Relaxed surfaces of GaTe (R3m)

Miller indices refer to the conventional cell with roughly a = 4.1 Å, c = 25.6 Å. A slab's termination, or an adsorbate's site, needn't be the most stable one. Unless it was free, the lattice is the bulk crystal's, which may come from another functional.

A (0001) slab (4 Ga and 4 Te atoms), relaxed in r2SCAN+D4 with the first 4 atoms held:
8
Lattice="4.0746 0 0 -2.0373 3.5287 0 0 0 27.7057" pbc="T T F"
Ga 0 2.352 10.81
Te 0 0 12.064
Te 0 2.352 15.642
Ga 2.037 1.176 16.894
Te 0 0 7.13
Ga 0 2.352 8.384
Ga 2.037 1.176 19.319
Te 0 2.352 20.573

A (11-20) slab (14 Ga and 14 Te atoms), relaxed in r2SCAN+D4:
28
Lattice="7.0575 0 0 2.3525 8.5116 0 0 0 26.4839" pbc="T T F"
Te 4.635 3.736 6.986
Te 7.028 7.186 6.983
Ga 6.653 0.009 7.749
Ga 6.646 2.457 7.763
Ga 3.614 2.42 9.044
Ga 5.982 8.484 9.041
Te 1.305 3.785 9.202
Te 3.652 7.16 9.179
Ga 7.152 2.428 11.208
Te 4.773 3.633 11.178
Te 7.128 7.289 11.183
Ga 2.448 8.496 11.204
Ga 3.615 2.419 13.242
Te 1.258 3.686 13.242
Te 3.614 7.242 13.242
Ga 5.97 8.509 13.242
Ga 7.152 2.428 15.276
Te 4.773 3.633 15.306
Te 7.128 7.289 15.301
Ga 2.448 8.496 15.28
Te 1.305 3.785 17.282
Te 3.652 7.16 17.305
Ga 3.614 2.42 17.44
Ga 5.982 8.484 17.443
Ga 6.653 0.009 18.734
Ga 6.646 2.457 18.721
Te 4.635 3.736 19.498
Te 7.028 7.186 19.501

A (0 1 -1 11) slab (14 Ga and 14 Te atoms), relaxed in r2SCAN+D4 with the first 10 atoms held:
28
Lattice="4.0746 0 0 2.0373 15.4874 0 0 0 28.0789" pbc="T T F"
Ga 4.075 13.285 12.701
Ga 4.075 2.08 12.79
Te 4.075 10.632 12.948
Te 2.037 3.752 13.191
Ga 2.037 10.337 14.641
Ga 4.075 14.619 14.729
Te 2.037 7.684 14.887
Te 4.075 0.804 15.131
Ga 4.075 7.389 16.58
Ga 2.037 11.671 16.669
Te 4.075 4.431 7.305
Te 2.037 8.305 7.539
Ga 4.075 6.947 8.311
Ga 2.037 3.736 8.849
Te 2.037 1.066 9.034
Ga 4.075 0.78 10.729
Ga 2.037 5.048 10.878
Te 4.075 6.731 11.02
Te 2.037 13.592 11.018
Te 4.075 4.696 16.629
Te 4.075 13.334 17.097
Ga 2.037 4.231 18.24
Ga 4.075 8.722 18.618
Te 2.037 10.373 19.039
Te 2.037 1.777 19.097
Ga 2.037 5.79 20.135
Ga 4.075 3.135 20.51
Te 4.075 7.313 20.948

A (1 0 -1 10) slab (14 Ga and 14 Te atoms), relaxed in r2SCAN+D4 with the first 10 atoms held:
28
Lattice="4.0746 0 0 0 14.5191 0 0 0 28.6007" pbc="T T F"
Ga 0 8.8 12.871
Ga 2.037 13.082 12.973
Te 2.037 7.113 13.196
Te 2.037 1.204 13.336
Ga 2.037 11.659 14.94
Ga 0 1.422 15.042
Te 0 9.972 15.265
Te 0 4.063 15.405
Ga 0 -0.001 17.008
Ga 2.037 4.28 17.111
Te 2.037 2.854 7.302
Te 0 6.728 7.279
Ga 0 4.169 8.155
Ga 2.037 7.34 8.861
Te 2.037 9.995 9.17
Ga 2.037 5.927 10.824
Te 0 4.234 10.867
Ga 0 10.202 10.876
Te 0 12.86 11.276
Te 2.037 6.963 17.279
Te 2.037 12.836 17.361
Ga 0 7.345 18.913
Ga 2.037 2.861 19.089
Te 0 1.188 19.432
Te 0 9.764 19.868
Ga 0 5.735 20.766
Ga 2.037 8.347 21.232
Te 2.037 4.159 21.476
